Relaxed structures from a DFT study of the reaction Y-O-H* + HfCl4 → Y-O-HfCl3* + HCl (next cycle's ligand exchange; following O-H* + YCp3 → O-Y(C5H5)2* + CpH and then O-Y(C5H5)2* + H2O → O-Y(C5H5)(OH)* + CpH and then O-Y(C5H5)(OH)* + H2O → O-Y(OH)2* + CpH; the grafted Y is bonded to three O and one OH of the surface) on α-cristobalite SiO2(101) with 4.9 single silanols per nm²

They can include metastable forms and reference structures, such as a clean host or a free molecule. Learned potentials proposed many of the starting structures, and made any amorphous part.

A slab (C5H21O65Si32Y), relaxed in r2SCAN+rVV10 with the first 40 atoms held:
124
Lattice="12.8567 0 0 -2.0524 12.6918 0 0 0 25" pbc="T T F"
H 7.08 2.814 6
H 3.353 5.987 6
H -0.375 9.16 6
H 8.755 12.333 6
H 1.73 0.184 6.474
H 10.859 3.357 6.474
H 7.132 6.53 6.474
H 3.405 9.703 6.474
O 5.86 1.102 7.332
O 2.133 4.275 7.332
O 11.262 7.448 7.332
O 7.535 10.621 7.332
Si 6.589 2.542 7.355
Si 2.862 5.715 7.355
Si -0.866 8.888 7.355
Si 8.264 12.061 7.355
Si 2.254 0.294 7.843
O 9.266 0.518 7.774
Si 11.383 3.467 7.843
O 5.539 3.691 7.774
Si 7.656 6.64 7.843
O 1.812 6.864 7.774
Si 3.929 9.813 7.843
O 10.942 10.037 7.774
O 0 2.816 7.898
O 9.129 5.989 7.898
O 5.402 9.162 7.898
O 1.675 12.335 7.898
Si 5.232 0.017 8.345
O 2.383 1.84 8.29
Si 1.505 3.19 8.345
O 11.512 5.013 8.29
Si 10.634 6.363 8.345
O 7.785 8.186 8.29
Si 6.907 9.536 8.345
O 4.058 11.358 8.29
O 7.806 2.577 8.414
O 4.078 5.75 8.414
O 0.351 8.923 8.414
O 9.48 12.096 8.414
Si 9.11 1.722 8.848
O 10.407 2.68 8.864
Si 5.377 4.892 8.854
O 6.679 5.848 8.863
Si 1.65 8.063 8.854
O 2.953 9.02 8.862
Si 10.777 11.236 8.852
O -0.777 12.191 8.863
O 5.23 0.637 9.846
O 1.515 3.847 9.813
O 10.652 7.013 9.821
O 6.944 10.175 9.824
O 1.472 7.47 10.345
O 10.543 10.654 10.338
O 8.952 1.145 10.351
O 5.196 4.318 10.354
O 9.17 5.378 11.235
O 5.438 8.543 11.232
Si 4.53 0.422 11.29
O 0.081 2.185 11.25
Si 0.852 3.612 11.259
Si 9.973 6.784 11.26
Si 6.255 9.936 11.253
O 1.67 11.72 11.268
O -0.18 4.815 11.584
O 8.96 7.999 11.59
O 5.257 11.171 11.566
O 3.584 1.673 11.656
Si 9.433 1.394 11.878
Si 5.662 4.548 11.89
Si 1.924 7.719 11.882
Si 11.052 10.858 11.863
O -0.358 10.194 12.058
O 10.888 0.784 12.187
O 9.523 2.961 12.235
O 7.133 3.936 12.151
O 5.789 6.123 12.232
O 3.396 7.111 12.167
O 2.037 9.285 12.221
O -1.662 12.426 12.218
O 5.711 0.392 12.43
Si 12.456 1.128 12.39
O 2.018 3.665 12.367
Si 8.677 4.329 12.373
O 11.125 6.793 12.396
Si 4.944 7.488 12.371
O 7.387 9.96 12.409
Si 1.164 10.648 12.404
Si -0.4 5.935 12.736
Si 8.727 9.109 12.746
Si 5.044 12.313 12.675
O 8.344 0.621 12.809
Si 3.326 2.808 12.801
O 0.867 6.933 12.828
O 9.983 10.116 12.836
O 4.613 3.796 12.856
O 8.92 4.996 13.841
O 5.212 8.17 13.833
O 1.378 11.26 13.847
O -0.12 1.775 13.855
H 0.806 1.774 14.148
O 4.8 11.555 14.144
O 2.927 2.181 14.222
H 9.831 4.955 14.165
O -0.749 5.216 14.156
H 6.121 8.085 14.156
O 8.373 8.38 14.162
H 8.795 7.535 14.347
H 5.311 10.748 14.296
H -0.295 4.392 14.363
H 3.601 1.745 14.834
Y 2.767 11.661 15.366
H 3.089 8.404 15.598
O 4.611 1.016 15.794
C 3.051 9.21 16.316
H 4.819 1.641 16.488
H 5.203 9.728 16.575
H 0.878 9.416 16.738
C 4.167 9.923 16.816
C 1.891 9.744 16.918
C 3.698 10.893 17.731
C 2.289 10.788 17.79
H 4.307 11.587 18.292
H 1.633 11.388 18.404

A slab (H17O66Si32Y), relaxed in r2SCAN+rVV10 with the first 40 atoms held:
116
Lattice="12.8567 0 0 -2.0524 12.6918 0 0 0 25" pbc="T T F"
H 7.08 2.814 6
H 3.353 5.987 6
H -0.375 9.16 6
H 8.755 12.333 6
H 1.73 0.184 6.474
H 10.859 3.357 6.474
H 7.132 6.53 6.474
H 3.405 9.703 6.474
O 5.86 1.102 7.332
O 2.133 4.275 7.332
O 11.262 7.448 7.332
O 7.535 10.621 7.332
Si 6.589 2.542 7.355
Si 2.862 5.715 7.355
Si -0.866 8.888 7.355
Si 8.264 12.061 7.355
Si 2.254 0.294 7.843
O 9.266 0.518 7.774
Si 11.383 3.467 7.843
O 5.539 3.691 7.774
Si 7.656 6.64 7.843
O 1.812 6.864 7.774
Si 3.929 9.813 7.843
O 10.942 10.037 7.774
O 0 2.816 7.898
O 9.129 5.989 7.898
O 5.402 9.162 7.898
O 1.675 12.335 7.898
Si 5.232 0.017 8.345
O 2.383 1.84 8.29
Si 1.505 3.19 8.345
O 11.512 5.013 8.29
Si 10.634 6.363 8.345
O 7.785 8.186 8.29
Si 6.907 9.536 8.345
O 4.058 11.358 8.29
O 7.806 2.577 8.414
O 4.078 5.75 8.414
O 0.351 8.923 8.414
O 9.48 12.096 8.414
Si 9.11 1.722 8.849
O 10.407 2.679 8.865
Si 5.377 4.894 8.856
O 6.68 5.849 8.863
Si 1.649 8.064 8.853
O 2.953 9.02 8.862
Si 10.776 11.236 8.852
O -0.776 12.19 8.863
O 1.514 3.847 9.812
O 10.653 7.012 9.82
O 6.954 10.177 9.822
O 5.231 0.621 9.855
O 1.46 7.47 10.342
O 10.539 10.655 10.338
O 8.946 1.148 10.353
O 5.197 4.336 10.362
O 0.086 2.17 11.242
O 9.18 5.363 11.229
O 5.444 8.525 11.202
Si 6.26 9.919 11.242
Si 4.531 0.408 11.301
Si 0.849 3.601 11.254
Si 9.975 6.775 11.258
O 1.66 11.712 11.284
O 5.25 11.148 11.55
O -0.19 4.797 11.582
O 8.954 7.982 11.589
O 3.598 1.667 11.669
Si 9.425 1.387 11.882
Si 5.659 4.56 11.901
Si 1.915 7.711 11.879
Si 11.042 10.85 11.867
O 3.393 7.107 12.142
O -0.368 10.183 12.061
O 10.884 0.782 12.183
O 7.129 3.948 12.16
O 2.026 9.275 12.227
O -1.67 12.417 12.23
O 9.507 2.95 12.255
O 5.784 6.132 12.267
Si 12.452 1.123 12.387
O 2.017 3.658 12.36
Si 8.677 4.329 12.378
O 11.126 6.786 12.393
Si 4.934 7.499 12.36
O 7.381 9.943 12.406
Si 1.151 10.635 12.416
O 5.706 0.355 12.453
Si -0.404 5.92 12.733
Si 8.721 9.091 12.748
Si 5.051 12.277 12.671
O 8.339 0.599 12.804
Si 3.325 2.809 12.804
O 0.868 6.912 12.823
O 9.972 10.105 12.834
O 4.609 3.802 12.86
O -0.127 1.786 13.846
O 8.926 5.012 13.837
O 5.182 8.234 13.803
O 1.358 11.237 13.866
H 0.797 1.781 14.147
O 4.822 11.497 14.132
O 2.924 2.187 14.226
H 9.839 4.975 14.158
O -0.759 5.196 14.15
H 6.069 8.116 14.17
O 8.373 8.357 14.16
H 5.221 10.617 14.211
H -0.332 4.353 14.338
H 8.754 7.485 14.313
H 3.611 1.811 14.868
Y 2.788 11.78 15.305
O 4.629 1.122 15.809
H 4.841 1.726 16.52
O 3.105 10.505 16.829
H 3.103 9.796 17.467

A slab (H17O66Si32Y), relaxed in r2SCAN+rVV10 with the first 40 atoms held:
116
Lattice="12.8567 0 0 -2.0524 12.6918 0 0 0 25" pbc="T T F"
H 7.08 2.814 6
H 3.353 5.987 6
H -0.375 9.16 6
H 8.755 12.333 6
H 1.73 0.184 6.474
H 10.859 3.357 6.474
H 7.132 6.53 6.474
H 3.405 9.703 6.474
O 5.86 1.102 7.332
O 2.133 4.275 7.332
O 11.262 7.448 7.332
O 7.535 10.621 7.332
Si 6.589 2.542 7.355
Si 2.862 5.715 7.355
Si -0.866 8.888 7.355
Si 8.264 12.061 7.355
Si 2.254 0.294 7.843
O 9.266 0.518 7.774
Si 11.383 3.467 7.843
O 5.539 3.691 7.774
Si 7.656 6.64 7.843
O 1.812 6.864 7.774
Si 3.929 9.813 7.843
O 10.942 10.037 7.774
O 0 2.816 7.898
O 9.129 5.989 7.898
O 5.402 9.162 7.898
O 1.675 12.335 7.898
Si 5.232 0.017 8.345
O 2.383 1.84 8.29
Si 1.505 3.19 8.345
O 11.512 5.013 8.29
Si 10.634 6.363 8.345
O 7.785 8.186 8.29
Si 6.907 9.536 8.345
O 4.058 11.358 8.29
O 7.806 2.577 8.414
O 4.078 5.75 8.414
O 0.351 8.923 8.414
O 9.48 12.096 8.414
Si 9.111 1.723 8.847
Si 1.644 8.062 8.848
O 10.408 2.68 8.864
Si 5.376 4.895 8.859
O 6.681 5.847 8.863
O 2.954 9.013 8.865
Si 10.778 11.237 8.85
O -0.775 12.191 8.863
O 1.534 3.849 9.81
O 10.654 7.014 9.819
O 6.967 10.139 9.84
O 5.245 0.615 9.858
O 1.4 7.455 10.322
O 10.547 10.662 10.337
O 8.951 1.154 10.353
O 5.187 4.354 10.372
O 0.12 2.141 11.208
Si 0.875 3.574 11.249
O 9.193 5.353 11.221
Si 4.564 0.361 11.307
Si 9.991 6.764 11.263
O 5.479 8.498 11.266
Si 6.312 9.883 11.282
O 1.725 11.649 11.268
O -0.176 4.751 11.591
O 8.976 7.967 11.619
O 5.311 11.124 11.58
O 3.609 1.596 11.697
Si 1.898 7.651 11.846
Si 9.45 1.393 11.875
Si 5.655 4.543 11.913
Si 11.073 10.851 11.857
O 3.372 7.002 12.008
O -0.339 10.168 12.022
O 7.135 3.94 12.133
O 10.91 0.782 12.159
O 2.043 9.206 12.226
O -1.629 12.415 12.231
O 9.525 2.954 12.261
Si 12.479 1.114 12.367
O 2.043 3.611 12.357
Si 8.679 4.326 12.368
O 5.75 6.103 12.351
O 11.152 6.751 12.385
Si 4.876 7.461 12.354
Si 1.184 10.581 12.393
O 5.74 0.313 12.46
O 7.426 9.893 12.45
Si -0.396 5.872 12.741
Si 5.102 12.266 12.682
O 8.373 0.606 12.807
Si 3.341 2.755 12.814
O 0.884 6.857 12.828
Si 8.792 9.071 12.798
O 10.009 10.128 12.833
O 4.63 3.74 12.865
O -0.113 1.803 13.819
O 8.882 5.019 13.83
O 4.984 8.272 13.77
O 1.388 11.184 13.844
H 0.805 1.784 14.136
O 2.931 2.154 14.244
H 9.791 5.048 14.159
O -0.746 5.144 14.155
O 8.67 8.369 14.246
O 4.894 11.517 14.16
H -0.398 4.254 14.289
H 8.496 7.422 14.269
H 5.39 10.697 14.299
H 4.576 7.899 14.555
H 3.588 1.727 14.876
Y 2.834 11.677 15.273
O 4.577 0.982 15.861
H 4.771 1.592 16.571
O 3.254 10.236 16.632
H 3.287 9.646 17.38

A slab (H17O66Si32Y), relaxed in r2SCAN+rVV10 with the first 40 atoms held:
116
Lattice="12.8567 0 0 -2.0524 12.6918 0 0 0 25" pbc="T T F"
H 7.08 2.814 6
H 3.353 5.987 6
H -0.375 9.16 6
H 8.755 12.333 6
H 1.73 0.184 6.474
H 10.859 3.357 6.474
H 7.132 6.53 6.474
H 3.405 9.703 6.474
O 5.86 1.102 7.332
O 2.133 4.275 7.332
O 11.262 7.448 7.332
O 7.535 10.621 7.332
Si 6.589 2.542 7.355
Si 2.862 5.715 7.355
Si -0.866 8.888 7.355
Si 8.264 12.061 7.355
Si 2.254 0.294 7.843
O 9.266 0.518 7.774
Si 11.383 3.467 7.843
O 5.539 3.691 7.774
Si 7.656 6.64 7.843
O 1.812 6.864 7.774
Si 3.929 9.813 7.843
O 10.942 10.037 7.774
O 0 2.816 7.898
O 9.129 5.989 7.898
O 5.402 9.162 7.898
O 1.675 12.335 7.898
Si 5.232 0.017 8.345
O 2.383 1.84 8.29
Si 1.505 3.19 8.345
O 11.512 5.013 8.29
Si 10.634 6.363 8.345
O 7.785 8.186 8.29
Si 6.907 9.536 8.345
O 4.058 11.358 8.29
O 7.806 2.577 8.414
O 4.078 5.75 8.414
O 0.351 8.923 8.414
O 9.48 12.096 8.414
Si 9.107 1.721 8.849
Si 10.778 11.238 8.849
O 10.409 2.675 8.865
Si 5.376 4.894 8.862
O 6.683 5.843 8.864
Si 1.645 8.065 8.854
O 2.955 9.014 8.865
O -0.775 12.192 8.863
O 5.279 0.62 9.847
O 1.537 3.832 9.822
O 10.638 7 9.827
O 6.98 10.143 9.834
O 10.549 10.67 10.338
O 8.921 1.149 10.351
O 5.171 4.363 10.378
O 1.402 7.511 10.35
O 0.083 2.148 11.212
O 5.521 8.435 11.215
O 1.73 11.629 11.206
Si 4.586 0.333 11.274
Si 0.868 3.565 11.26
O 9.2 5.327 11.251
Si 9.981 6.748 11.276
Si 6.306 9.845 11.26
O 5.277 11.07 11.544
O 3.603 1.561 11.624
O -0.153 4.762 11.609
O 8.964 7.95 11.635
Si 9.405 1.358 11.881
Si 5.629 4.541 11.926
Si 1.897 7.691 11.882
Si 11.055 10.864 11.863
O 3.369 7.053 12.033
O -0.349 10.201 12.043
O 10.875 0.755 12.133
O 7.109 3.935 12.136
O -1.65 12.43 12.246
O 9.474 2.913 12.292
O 2.026 9.243 12.314
O 5.74 0.283 12.436
Si 12.43 1.116 12.36
O 2.029 3.555 12.385
Si 8.654 4.304 12.39
O 5.711 6.087 12.392
O 11.153 6.752 12.387
Si 4.886 7.483 12.379
O 7.411 9.884 12.439
Si 1.172 10.633 12.382
Si 5.075 12.194 12.67
O 8.354 0.528 12.806
Si 3.343 2.688 12.759
Si -0.393 5.886 12.755
O 0.876 6.883 12.845
Si 8.778 9.07 12.8
O 9.995 10.129 12.829
O 4.602 3.695 12.854
O 5.033 8.327 13.748
O -0.201 1.812 13.818
O 1.397 11.334 13.798
O 8.839 4.988 13.854
H 5.397 10.519 14.104
O 4.884 11.35 14.107
H 3.218 1.011 14.237
H 0.703 1.776 14.16
O 2.992 1.948 14.168
H 9.744 5.063 14.185
O -0.736 5.157 14.17
H -0.426 4.252 14.286
H 8.322 7.513 14.332
O 8.688 8.4 14.265
H 4.326 8.351 14.464
Y 2.874 10.887 15.262
O 3.279 8.843 15.572
H 3.203 8.164 16.242
O 2.634 12.102 16.838
H 2.464 12.685 17.572

A slab (H17O66Si32Y), relaxed in r2SCAN+rVV10 with the first 40 atoms held:
116
Lattice="12.8567 0 0 -2.0524 12.6918 0 0 0 25" pbc="T T F"
H 7.08 2.814 6
H 3.353 5.987 6
H -0.375 9.16 6
H 8.755 12.333 6
H 1.73 0.184 6.474
H 10.859 3.357 6.474
H 7.132 6.53 6.474
H 3.405 9.703 6.474
O 5.86 1.102 7.332
O 2.133 4.275 7.332
O 11.262 7.448 7.332
O 7.535 10.621 7.332
Si 6.589 2.542 7.355
Si 2.862 5.715 7.355
Si -0.866 8.888 7.355
Si 8.264 12.061 7.355
Si 2.254 0.294 7.843
O 9.266 0.518 7.774
Si 11.383 3.467 7.843
O 5.539 3.691 7.774
Si 7.656 6.64 7.843
O 1.812 6.864 7.774
Si 3.929 9.813 7.843
O 10.942 10.037 7.774
O 0 2.816 7.898
O 9.129 5.989 7.898
O 5.402 9.162 7.898
O 1.675 12.335 7.898
Si 5.232 0.017 8.345
O 2.383 1.84 8.29
Si 1.505 3.19 8.345
O 11.512 5.013 8.29
Si 10.634 6.363 8.345
O 7.785 8.186 8.29
Si 6.907 9.536 8.345
O 4.058 11.358 8.29
O 7.806 2.577 8.414
O 4.078 5.75 8.414
O 0.351 8.923 8.414
O 9.48 12.096 8.414
Si 9.106 1.721 8.845
Si 5.382 4.896 8.842
O 10.409 2.674 8.866
O 6.679 5.856 8.86
Si 1.65 8.062 8.854
O 2.95 9.021 8.861
Si 10.776 11.236 8.852
O -0.776 12.19 8.864
O 5.282 0.635 9.838
O 10.67 7.019 9.816
O 6.881 10.204 9.824
O 1.524 3.762 9.86
O 8.905 1.147 10.343
O 5.232 4.299 10.326
O 1.472 7.448 10.335
O 10.532 10.658 10.339
Si 4.508 0.443 11.235
O 9.222 5.346 11.21
O 1.655 11.74 11.23
Si 0.89 3.555 11.332
Si 10.001 6.764 11.254
O 5.416 8.584 11.258
Si 6.241 9.967 11.284
O 0.039 2.174 11.363
O 3.594 1.728 11.534
O -0.098 4.803 11.632
O 8.965 7.956 11.588
O 5.241 11.179 11.71
Si 5.707 4.581 11.846
Si 9.407 1.379 11.861
Si 1.949 7.714 11.864
Si 11.058 10.823 11.863
O -0.34 10.174 12.008
O 10.839 0.695 12.113
O 7.165 3.944 12.139
O 5.848 6.159 12.146
O 3.412 7.084 12.139
O 2.071 9.29 12.149
O 9.556 2.94 12.231
O -1.681 12.383 12.269
Si 12.389 1.06 12.426
Si 8.716 4.315 12.358
O 11.155 6.773 12.385
Si 4.953 7.485 12.367
O 7.425 9.96 12.385
Si 1.181 10.631 12.357
O 5.627 0.428 12.452
O 2.026 3.55 12.486
Si -0.359 5.943 12.75
Si 8.734 9.074 12.738
O 8.292 0.678 12.821
Si 3.431 2.778 12.789
O 4.623 3.879 12.793
O 0.89 6.962 12.835
O 10.013 10.053 12.837
Si 4.987 12.368 12.755
O 8.962 4.995 13.82
O 1.377 11.234 13.804
O 12.575 1.651 13.929
O 5.192 8.086 13.857
H 9.876 4.972 14.137
O 8.366 8.347 14.15
O 3.483 1.99 14.167
O -0.717 5.244 14.181
H 6.11 8.098 14.16
H 8.734 7.47 14.302
O 4.582 11.892 14.284
H -0.245 4.435 14.402
H 0.25 1.127 14.544
H 5.163 11.361 14.833
Y 4.342 0.093 14.863
H 2.281 1.492 15.239
O 1.975 0.659 15.68
H 1.981 0.819 16.629
O 2.789 12.667 16.828
H 2.941 12.409 17.733

A slab (H17O66Si32Y), relaxed in r2SCAN+rVV10 with the first 40 atoms held:
116
Lattice="12.8567 0 0 -2.0524 12.6918 0 0 0 27.5" pbc="T T F"
H 7.08 2.814 6
H 3.353 5.987 6
H -0.375 9.16 6
H 8.755 12.333 6
H 1.73 0.184 6.474
H 10.859 3.357 6.474
H 7.132 6.53 6.474
H 3.405 9.703 6.474
O 5.86 1.102 7.332
O 2.133 4.275 7.332
O 11.262 7.448 7.332
O 7.535 10.621 7.332
Si 6.589 2.542 7.355
Si 2.862 5.715 7.355
Si -0.866 8.888 7.355
Si 8.264 12.061 7.355
Si 2.254 0.294 7.843
O 9.266 0.518 7.774
Si 11.383 3.467 7.843
O 5.539 3.691 7.774
Si 7.656 6.64 7.843
O 1.812 6.864 7.774
Si 3.929 9.813 7.843
O 10.942 10.037 7.774
O 0 2.816 7.898
O 9.129 5.989 7.898
O 5.402 9.162 7.898
O 1.675 12.335 7.898
Si 5.232 0.017 8.345
O 2.383 1.84 8.29
Si 1.505 3.19 8.345
O 11.512 5.013 8.29
Si 10.634 6.363 8.345
O 7.785 8.186 8.29
Si 6.907 9.536 8.345
O 4.058 11.358 8.29
O 7.806 2.577 8.414
O 4.078 5.75 8.414
O 0.351 8.923 8.414
O 9.48 12.096 8.414
Si 9.106 1.721 8.845
Si 5.383 4.896 8.842
O 10.409 2.674 8.865
O 6.679 5.857 8.86
Si 1.65 8.062 8.854
O 2.951 9.021 8.861
Si 10.776 11.236 8.852
O -0.776 12.19 8.865
O 5.283 0.635 9.838
O 10.671 7.02 9.815
O 6.878 10.205 9.824
O 1.524 3.763 9.86
O 8.907 1.146 10.343
O 5.233 4.298 10.326
O 1.473 7.447 10.335
O 10.531 10.657 10.338
Si 4.509 0.442 11.234
O 9.225 5.344 11.209
O 1.658 11.737 11.228
Si 0.891 3.555 11.332
Si 10.003 6.764 11.253
O 5.419 8.582 11.259
Si 6.242 9.966 11.286
O 0.042 2.173 11.366
O 3.592 1.725 11.534
O -0.097 4.802 11.632
O 8.965 7.954 11.588
O 5.241 11.175 11.719
Si 5.709 4.577 11.845
Si 9.411 1.378 11.861
Si 1.952 7.713 11.863
Si 11.06 10.819 11.861
O -0.337 10.17 12.003
O 10.843 0.693 12.114
O 7.169 3.941 12.135
O 5.85 6.155 12.145
O 3.414 7.081 12.135
O 2.075 9.288 12.146
O 9.561 2.939 12.23
O -1.678 12.38 12.268
Si 12.393 1.057 12.427
Si 8.719 4.313 12.356
O 11.157 6.774 12.384
Si 4.956 7.482 12.367
O 7.429 9.96 12.384
Si 1.183 10.629 12.354
O 5.628 0.426 12.452
O 2.03 3.553 12.484
Si -0.358 5.944 12.75
Si 8.736 9.072 12.737
O 8.295 0.678 12.82
Si 3.432 2.776 12.788
O 4.627 3.873 12.793
O 0.893 6.961 12.834
O 10.017 10.05 12.837
Si 4.989 12.37 12.759
O 8.963 4.993 13.819
O 1.378 11.23 13.802
O 12.584 1.646 13.93
O 5.192 8.081 13.858
H 9.876 4.97 14.138
O 8.367 8.345 14.15
O 3.48 1.988 14.166
O -0.717 5.247 14.182
H 6.109 8.098 14.161
H 8.73 7.465 14.299
O 4.583 11.905 14.292
H -0.234 4.447 14.412
H 0.247 1.114 14.549
Y 4.333 0.092 14.865
H 5.171 11.394 14.852
H 2.263 1.488 15.237
O 1.958 0.652 15.671
H 1.972 0.801 16.622
O 2.749 12.661 16.837
H 2.922 12.432 17.746

A slab (Cl4H17HfO66Si32Y), relaxed in r2SCAN+rVV10 with the first 40 atoms held:
121
Lattice="12.8567 0 0 -2.0524 12.6918 0 0 0 27.5" pbc="T T F"
H 7.08 2.814 6
H 3.353 5.987 6
H -0.375 9.16 6
H 8.755 12.333 6
H 1.73 0.184 6.474
H 10.859 3.357 6.474
H 7.132 6.53 6.474
H 3.405 9.703 6.474
O 5.86 1.102 7.332
O 2.133 4.275 7.332
O 11.262 7.448 7.332
O 7.535 10.621 7.332
Si 6.589 2.542 7.355
Si 2.862 5.715 7.355
Si -0.866 8.888 7.355
Si 8.264 12.061 7.355
Si 2.254 0.294 7.843
O 9.266 0.518 7.774
Si 11.383 3.467 7.843
O 5.539 3.691 7.774
Si 7.656 6.64 7.843
O 1.812 6.864 7.774
Si 3.929 9.813 7.843
O 10.942 10.037 7.774
O 0 2.816 7.898
O 9.129 5.989 7.898
O 5.402 9.162 7.898
O 1.675 12.335 7.898
Si 5.232 0.017 8.345
O 2.383 1.84 8.29
Si 1.505 3.19 8.345
O 11.512 5.013 8.29
Si 10.634 6.363 8.345
O 7.785 8.186 8.29
Si 6.907 9.536 8.345
O 4.058 11.358 8.29
O 7.806 2.577 8.414
O 4.078 5.75 8.414
O 0.351 8.923 8.414
O 9.48 12.096 8.414
Si 9.107 1.722 8.837
Si 10.776 11.237 8.849
O 10.408 2.676 8.867
Si 5.38 4.898 8.85
O 6.683 5.849 8.861
Si 1.648 8.064 8.85
O 2.953 9.018 8.863
O -0.777 12.192 8.863
O 10.619 6.995 9.834
O 6.955 10.202 9.81
O 5.31 0.604 9.859
O 1.511 3.75 9.864
O 8.9 1.118 10.315
O 1.438 7.469 10.333
O 10.545 10.659 10.336
O 5.2 4.356 10.355
O 5.523 8.476 11.159
Si 6.286 9.897 11.234
O 1.648 11.684 11.161
Si 4.535 0.365 11.252
Si 0.892 3.548 11.344
O 9.263 5.324 11.332
Si 10.016 6.757 11.313
O 0.036 2.171 11.406
O 3.646 1.657 11.584
O 5.202 11.066 11.562
O -0.078 4.8 11.66
O 8.982 7.941 11.696
Si 9.374 1.32 11.842
Si 1.959 7.71 11.848
Si 5.698 4.557 11.884
Si 11.063 10.844 11.859
O 3.437 7.084 12.024
O -0.345 10.171 12.03
O 10.812 0.631 12.09
O 7.156 3.897 12.088
O 9.525 2.868 12.24
O 2.079 9.28 12.182
O 5.829 6.118 12.302
Si 4.966 7.479 12.316
Si 1.183 10.624 12.332
O -1.663 12.408 12.253
Si 12.344 1.044 12.427
Si 8.697 4.252 12.409
O 11.215 6.792 12.393
O 7.418 9.948 12.379
O 5.612 0.219 12.522
O 2.053 3.523 12.468
O 8.228 0.59 12.735
Si 5.015 12.187 12.692
Si 3.43 2.728 12.813
O 4.644 3.804 12.829
Si -0.322 5.947 12.778
O 0.952 6.941 12.849
Si 8.748 9.104 12.797
O 10.005 10.119 12.841
O 5.093 8.295 13.732
O 1.397 11.306 13.747
O 8.806 4.799 13.924
O 12.483 1.594 13.96
H 4.99 10.411 14.099
O 3.403 1.948 14.194
O -0.666 5.286 14.223
O 8.493 8.401 14.23
O 4.974 11.388 14.159
H 9.665 5.067 14.267
H 5.828 8.082 14.317
H 11.719 1.428 14.528
H -0.094 4.584 14.544
Y 4.28 0.155 14.865
H 8.242 8.958 14.977
H 6.774 1.794 15.178
H 1.652 0.894 15.395
O 6.408 0.933 15.409
Cl 9.597 0.585 15.538
O 2.154 0.268 15.941
H -0.439 12.166 16.011
Hf 5.556 12.191 16.31
Cl 6.509 9.977 16.395
Cl 3.242 11.237 16.807
Cl 7.793 0.243 18.5

A slab (Cl4H17HfO66Si32Y), relaxed in r2SCAN+rVV10 with the first 40 atoms held:
121
Lattice="12.8567 0 0 -2.0524 12.6918 0 0 0 27.5" pbc="T T F"
H 7.08 2.814 6
H 3.353 5.987 6
H -0.375 9.16 6
H 8.755 12.333 6
H 1.73 0.184 6.474
H 10.859 3.357 6.474
H 7.132 6.53 6.474
H 3.405 9.703 6.474
O 5.86 1.102 7.332
O 2.133 4.275 7.332
O 11.262 7.448 7.332
O 7.535 10.621 7.332
Si 6.589 2.542 7.355
Si 2.862 5.715 7.355
Si -0.866 8.888 7.355
Si 8.264 12.061 7.355
Si 2.254 0.294 7.843
O 9.266 0.518 7.774
Si 11.383 3.467 7.843
O 5.539 3.691 7.774
Si 7.656 6.64 7.843
O 1.812 6.864 7.774
Si 3.929 9.813 7.843
O 10.942 10.037 7.774
O 0 2.816 7.898
O 9.129 5.989 7.898
O 5.402 9.162 7.898
O 1.675 12.335 7.898
Si 5.232 0.017 8.345
O 2.383 1.84 8.29
Si 1.505 3.19 8.345
O 11.512 5.013 8.29
Si 10.634 6.363 8.345
O 7.785 8.186 8.29
Si 6.907 9.536 8.345
O 4.058 11.358 8.29
O 7.806 2.577 8.414
O 4.078 5.75 8.414
O 0.351 8.923 8.414
O 9.48 12.096 8.414
Si 9.108 1.721 8.839
Si 1.648 8.065 8.849
Si 10.776 11.236 8.848
O 10.408 2.676 8.865
Si 5.38 4.898 8.851
O 6.683 5.85 8.862
O 2.953 9.017 8.863
O -0.777 12.192 8.863
O 10.621 6.998 9.833
O 6.956 10.202 9.81
O 5.312 0.608 9.857
O 1.502 3.746 9.865
O 8.914 1.117 10.32
O 1.435 7.469 10.331
O 10.542 10.648 10.329
O 5.198 4.36 10.357
O 5.53 8.481 11.167
Si 6.295 9.902 11.239
O 1.653 11.685 11.153
Si 4.541 0.367 11.252
O 9.274 5.325 11.332
Si 10.022 6.76 11.313
O 0.038 2.178 11.439
Si 0.894 3.554 11.351
O 3.648 1.657 11.583
O 5.212 11.07 11.569
O -0.072 4.808 11.668
O 8.987 7.939 11.704
Si 9.382 1.323 11.849
Si 1.969 7.712 11.84
Si 11.072 10.833 11.846
Si 5.704 4.557 11.883
O 3.444 7.077 12.004
O -0.335 10.158 12.005
O 10.818 0.635 12.114
O 7.164 3.9 12.078
O 9.534 2.872 12.244
O 2.095 9.282 12.171
O -1.648 12.4 12.224
O 5.832 6.117 12.31
Si 4.969 7.478 12.314
Si 1.188 10.621 12.316
Si 12.358 1.028 12.438
Si 8.704 4.255 12.408
O 11.222 6.796 12.392
O 7.432 9.954 12.378
O 5.615 0.219 12.52
O 2.068 3.54 12.46
O 8.229 0.598 12.737
Si 5.017 12.192 12.697
Si 3.435 2.731 12.809
O 4.659 3.797 12.833
Si -0.312 5.959 12.783
O 0.964 6.949 12.85
Si 8.757 9.107 12.803
O 10.019 10.116 12.838
O 5.09 8.302 13.726
O 1.387 11.301 13.735
O 8.802 4.805 13.923
O 12.527 1.514 13.994
H 5.023 10.42 14.107
O 3.389 1.957 14.191
O -0.655 5.312 14.233
O 8.51 8.416 14.242
O 4.989 11.397 14.165
H 9.658 5.07 14.275
H 5.727 8.004 14.383
H 11.733 1.442 14.537
H -0.026 4.697 14.617
Y 4.199 0.152 14.891
H 8.195 8.971 14.966
H 6.678 1.794 15.179
H 1.481 0.831 15.291
O 6.327 0.929 15.418
Cl 9.523 0.666 15.577
O 2.02 0.254 15.86
H -0.554 12.149 16.001
Hf 5.506 12.213 16.318
Cl 6.516 10.022 16.414
Cl 3.205 11.207 16.791
Cl 7.701 0.256 18.517
